Relaxed point defects in YAl7N8 (Cm)

Each is one defect in a periodic cell, named by the atoms that it adds and removes. Nearby atoms may have rearranged, and its site needn't be the most stable one. Unless it was free, the lattice is the bulk crystal's, which may come from another functional.

Al in place of one N atom (Al29N31Y4, charge -5, atomic moments summing to 0.5 μB), loosely relaxed in r2SCAN:
64
Lattice="-5.0441 6.3774 5.5568 5.0441 6.3774 -5.5568 -5.1375 6.3774 -5.5602" pbc="T T T"
Al -0.075 11.067 -8.153
N -3.055 14.285 -7.822
N -0.78 9.47 -7.467
N -0.519 12.73 -7.3
Al -2.649 9.505 -7.249
Al -2.38 12.711 -7.216
Y -4.962 12.769 -5.697
N -3.241 6.38 -5.544
Y 4.517 6.395 -5.513
Y 0.218 9.305 -5.468
N -3.34 9.585 -5.482
N -3.284 15.929 -5.456
Al -0.796 6.406 -5.431
Al 1.659 6.393 -5.417
N -2.81 12.718 -5.373
Al -2.487 11.057 -4.58
N -0.592 11.171 -4.575
Al -2.48 14.399 -4.598
N -1.143 7.925 -4.451
Al -2.928 8.001 -4.508
N -5.709 11.181 -4.462
N -5.708 14.359 -4.471
N -5.686 8.223 -4.319
N -5.64 17.304 -4.343
Al 2.509 8.258 -4.168
Al 0.123 8.016 -2.959
Al 0.054 4.807 -2.906
N -3.163 11.062 -2.8
Al 0.047 11.078 -2.821
N -3.159 14.419 -2.818
Al -5.123 11.19 -2.717
Al -5.126 14.319 -2.715
N -3.25 4.759 -2.617
Al -5.145 8.049 -2.584
N -3.267 8 -2.595
N 2.027 4.781 -2.4
N -0.582 12.741 -2.195
N -0.681 6.398 -2.108
Al -2.479 12.738 -2.101
Al -2.411 3.211 -1.857
N -0.527 3.171 -1.865
Al -2.563 6.382 -1.85
N -5.81 9.666 -1.889
N -5.89 12.756 -1.877
Al -2.422 9.54 -1.799
N -0.539 9.585 -1.788
Al -7.782 12.756 -1.828
Al -7.68 9.606 -1.685
N -2.596 3.364 -0.022
Al -0.212 3.257 0.09
Al -5.061 6.362 0.112
N -3.078 6.377 0.085
N -2.693 9.413 0.053
Al -0.103 9.51 0.102
Y -4.897 9.839 0.095
Al -2.432 4.847 1.031
N -5.636 7.939 0.97
Al -2.434 7.9 1.031
Al -7.954 11.156 1.049
N -6.161 11.256 1.127
Al -2.445 10.9 1.298
Al -5.013 8.001 2.728
N -3.111 4.782 2.842
N -3.128 7.972 2.826

One Y vacancy (Al70N80Y9, charge -3), loosely relaxed in r2SCAN:
159
Lattice="10.2283 -3.1887 5.562 -4.9974 -3.1887 11.1153 0 -12.7548 0" pbc="T T T"
Al -0.021 -9.673 0.089
Al -0.017 -3.084 0.089
Al 0.008 -11.183 2.733
Al 0.005 -1.576 2.733
Al 5.095 -14.329 2.842
Al 5.089 -11.205 2.837
Al 0.013 -8.027 2.798
Al 5.105 -7.934 2.834
Al 5.11 -4.804 2.84
Al 0.01 -4.731 2.797
N 1.937 -11.135 2.881
N 1.943 -8.003 2.854
N 1.935 -4.758 2.85
N 1.93 -1.623 2.877
N -0.712 -9.583 3.534
N -0.717 -3.175 3.53
N 4.382 -12.761 3.6
N 4.382 -6.375 3.579
Al 2.502 -12.76 3.734
Al 2.659 -9.581 3.746
N -0.512 -6.381 3.736
Al 2.509 -6.377 3.729
N -0.52 -12.755 3.776
N 4.585 -9.56 3.77
Al 2.638 -3.179 3.752
N 4.552 -3.198 3.777
Y 0.054 -9.587 5.528
Y 0.011 -3.174 5.537
Al 0.009 -12.755 5.642
N 2.011 -12.754 5.646
Y 5.172 -12.788 5.595
N 7.353 -12.773 5.604
N 2.245 -9.566 5.61
N 7.13 -9.565 5.63
Al 0.017 -6.382 5.637
N 2.014 -6.383 5.627
N 7.35 -6.362 5.599
Y 5.169 -6.35 5.581
N 2.196 -3.194 5.611
N 7.035 -3.193 5.636
Al 5.129 -9.565 5.658
Al 5.104 -3.194 5.67
Al 7.856 -14.415 6.524
Al 7.855 -4.722 6.525
Al 2.602 -14.372 6.593
Al -2.476 -14.329 6.594
N 9.665 -14.299 6.6
N -0.6 -14.209 6.644
N -0.594 -11.288 6.647
N 9.617 -11.305 6.626
Al -2.467 -11.18 6.576
Al 2.639 -11.152 6.581
Al 7.752 -11.2 6.57
N 4.513 -11.034 6.645
N 4.512 -8.093 6.647
Al -2.458 -7.965 6.567
Al 2.637 -7.985 6.579
N -0.582 -7.859 6.626
Al 7.75 -7.933 6.573
N 9.615 -7.829 6.624
N -0.59 -4.919 6.624
Al -2.469 -4.799 6.586
Al 2.602 -4.766 6.591
N 9.662 -4.838 6.599
N 4.461 -14.495 6.666
N 4.462 -4.654 6.667
N -3.113 -14.365 8.395
Al 5.153 -14.403 8.381
N 7.073 -14.391 8.389
Al 0.026 -14.332 8.383
N 1.959 -14.325 8.42
Al 0.056 -11.199 8.378
N 1.986 -11.186 8.41
N -3.112 -11.126 8.398
Al 5.155 -11.13 8.382
N 7.078 -11.14 8.398
N -3.105 -8.01 8.391
Al 5.154 -7.999 8.385
N 7.077 -7.998 8.401
Al 0.059 -7.938 8.368
N 1.988 -7.944 8.407
N -3.107 -4.771 8.387
Al 0.028 -4.806 8.373
N 1.961 -4.819 8.418
Al 5.153 -4.743 8.384
N 7.072 -4.746 8.392
N 4.403 -15.95 9.136
N -0.672 -12.752 9.11
N 4.433 -9.566 9.124
N -0.67 -6.386 9.098
Al 2.518 -15.951 9.314
Al 7.792 -15.945 9.3
Al -2.554 -12.763 9.284
Al 2.685 -12.764 9.315
N 4.617 -12.758 9.31
Al 7.653 -12.78 9.256
Al -2.386 -9.568 9.303
N -0.456 -9.566 9.315
Al 2.557 -9.564 9.292
Al 7.793 -9.57 9.298
Al -2.55 -6.372 9.279
Al 2.691 -6.373 9.33
N 4.621 -6.379 9.332
Al 7.647 -6.357 9.262
N -0.499 -3.194 9.285
Al -2.503 -3.191 9.358
Y 5.163 -15.966 11.148
Y 0.044 -12.777 11.139
Y 5.174 -9.547 11.15
Y 0.051 -6.357 11.13
N 2.025 -15.953 11.201
N -2.728 -15.948 11.153
Al -0.123 -15.95 11.224
N 7.357 -15.942 11.163
N 2.248 -12.757 11.162
Al 5.156 -12.764 11.204
N 7.16 -12.761 11.174
N -2.998 -12.738 11.177
N -2.802 -9.566 11.156
Al 0.074 -9.563 11.224
N 2.079 -9.561 11.193
N 7.37 -9.572 11.152
N -2.998 -6.397 11.172
N 2.253 -6.379 11.176
N 7.164 -6.376 11.182
Al 5.152 -6.374 11.256
Al -2.532 -14.417 12.114
Al 2.642 -14.35 12.137
Al -2.42 -11.152 12.134
Al 2.667 -11.184 12.141
Al -2.418 -7.979 12.135
Al -2.528 -4.723 12.116
N -0.591 -14.463 12.248
N 4.528 -14.217 12.196
N 4.543 -11.3 12.193
N -0.539 -11.024 12.216
N -0.537 -8.105 12.218
Al 2.679 -7.935 12.18
N 4.55 -7.836 12.248
N 4.532 -4.92 12.25
Al 2.654 -4.802 12.176
N -0.59 -4.68 12.251
Al 5.183 -14.327 13.935
Al 5.191 -11.189 13.935
N 2.021 -17.517 13.997
N 2.022 -14.38 13.972
N 2.031 -11.132 13.967
N 2.029 -7.998 13.992
Al 5.183 -17.633 14.051
Al 5.19 -7.878 14.053
N 4.466 -12.755 14.657
Al 2.598 -12.76 14.84
N 4.504 -6.38 14.783
Al 2.763 -15.956 14.872
N 4.679 -15.927 14.861
Al 2.772 -9.558 14.87
N 4.684 -9.587 14.858
Al 2.699 -6.376 14.925
Y 5.231 -12.755 16.666
